Tetragonal Li2TlPO4 from first principles

This crystal was built from Na2TlPO4 (I-42m; itself a constructed crystal) by replacing Na by Li.

HSE06: hybrid DFT (our DFT code), gave the structure
r2SCAN: meta-GGA DFT (our DFT code), relaxed for itself
RPA@r2SCAN: random-phase approximation (VASP), at the HSE06 geometry
SevenNet-l3i5+D3(BJ): machine-learned potential, relaxed for itself

Computing times, on virtual CPUs of a shared AMD EPYC server
Method | k-points | One run
HSE06 (our DFT code) | 6×6×6 | 55 s on 2 CPUs
r2SCAN (our DFT code) | 6×6×6 | 27 s on 1 CPU
mBJ (VASP) | 6×6×6 | not given
HSEsol (our DFT code) | 3×3×3 | 23 s on 1 CPU
RPA@r2SCAN (VASP) | n/a | not given
HSE06+BSE (VASP) | 6×6×6 | not given
SevenNet-l3i5+D3(BJ) | n/a | under 1 s on 1 CPU
One run is the wall time to compute the 8-atom cell from scratch, at fixed geometry with those k-points, plus any analysis of its bands, orbitals and charges, which differs between methods. Semilocal runs correct the energies, forces and stresses of HSEsol (our DFT code) for a coarse k-mesh, and a single run's time leaves them out. The time of a method with +BSE in its name includes its semilocal bands and screening, but not the run whose gap it borrows. The RPA's time for a cell covers about twenty starts of its program, on the primitive cell and several k-meshes, which count as one run.

Spin-orbit coupling is left out of the properties listed below, though the crystal holds Tl. The formation energy's elemental references include orthorhombic P. The RPA's numerical error is about 5 meV per atom in a crystal with a clear gap and 15 in one without, or at times three times that, so it doesn't resolve smaller differences.

Tetragonal, I-42m (No. 121), with a = 5.271 Å, c = 7.279 Å
O 8i (0.167, 0.167, 0.373)
Li 4d (0, 1/2, 1/4)
P 2b (0, 0, 1/2)
Tl 2a (0, 0, 0)

P has 4 O at 1.55 Å.

At 0 K, HSE06 finds no imaginary vibration at the zone centre, though the hybrid HSEsol in our DFT code finds it unstable against strain.

Property | Method and value
Band gap (eV) | HSE06 gives 4.54, r2SCAN gives 3.88
Formation energy (eV/atom) | HSE06 gives −2.061, r2SCAN gives −2.161, RPA@r2SCAN gives −2.165, SevenNet-l3i5+D3(BJ) gives −2.062
Volume per atom (Å³) | HSE06 gives 12.64, r2SCAN gives 12.49, SevenNet-l3i5+D3(BJ) gives 12.67
Bulk modulus (GPa) | SevenNet-l3i5+D3(BJ) gives 61
Harmonic-mean electron mass (m_e) | r2SCAN gives 0.717
Shear modulus (GPa) | SevenNet-l3i5+D3(BJ) gives 10

In HSE06 the gap is nearly direct. Excitons were added by the Bethe-Salpeter equation (HSE06+BSE, in VASP), on r2SCAN bands moved rigidly to the gap of HSE06. In tests, such excitons' binding energies lay 10 to 90% above those of published calculations. The ions are held still. In a polar crystal their screening weakens the real binding, at times severalfold if it is well under 1 eV. The equation's k-mesh and limited bands can put its refractive index 5% off, or 10% near the absorption edge. HSE06's gap is often 1 to 3 eV too narrow in a wide-gap crystal, and about 1 eV in a thin film, which puts the excitons too low by as much, and an index up to 15% too high. In HSE06+BSE, the lowest direct exciton's binding energy is 0.70 eV, the lowest bright exciton's energy is 3.87 eV and the mean refractive index at 589 nm is 2.09. The binding energy counts from the smallest direct gap, and that exciton is bright. The cohesive energies that follow leave out zero-point motion and spin-orbit coupling. Auxiliary-field quantum Monte Carlo (AFQMC, in our DFT code with VASP) gives a cohesive energy of 4.69 ± 0.07 eV/atom at the HSE06 geometry, while PBEsol gives 4.92, r2SCAN gives 4.64, Hartree-Fock gives 2.87 and the RPA on Hartree-Fock's orbitals gives 4.31.